Relaxed structures from a DFT study of the gas-phase protolysis In(CH3)3 + CH3OH → In(CH3O)(CH3)2 + CH4

They can include metastable forms and fragments. Learned potentials proposed many of the starting structures.

A free molecule (3 C, 9 H, 1 In and 1 O atoms, singlet), relaxed in ωB97X-D3(BJ):
14
pbc="F F F"
In -0.563 0.092 0.296
C -0.525 1.446 -1.353
H -1.442 2.05 -1.411
H 0.339 2.122 -1.261
H -0.413 0.884 -2.294
C -1.861 -0.446 1.89
H -2.841 0.049 1.826
H -1.389 -0.177 2.848
H -2.007 -1.536 1.884
C 2.163 -0.888 -0.51
H 2.359 -1.854 -1.016
H 1.979 -0.137 -1.306
H 3.098 -0.593 0.005
O 1.104 -1.011 0.403

The reactants' complex (4 C, 13 H, 1 In and 1 O atoms, singlet), relaxed in ωB97X-D3(BJ):
19
pbc="F F F"
In 0.229 0.196 -0.805
C -1.628 -0.676 -1.477
H -2.505 -0.186 -1.025
H -1.728 -0.592 -2.572
H -1.663 -1.749 -1.228
C 0.201 2.163 0.107
H 0.95 2.242 0.912
H -0.786 2.412 0.528
H 0.447 2.939 -0.637
C 2.127 -0.61 -1.449
H 2.097 -1.71 -1.502
H 2.387 -0.237 -2.453
H 2.945 -0.318 -0.77
C -0.868 -0.59 2.164
H -1.781 -0.763 1.578
H -0.896 -1.216 3.07
H -0.816 0.475 2.44
O 0.23 -0.964 1.324
H 1.06 -0.817 1.794
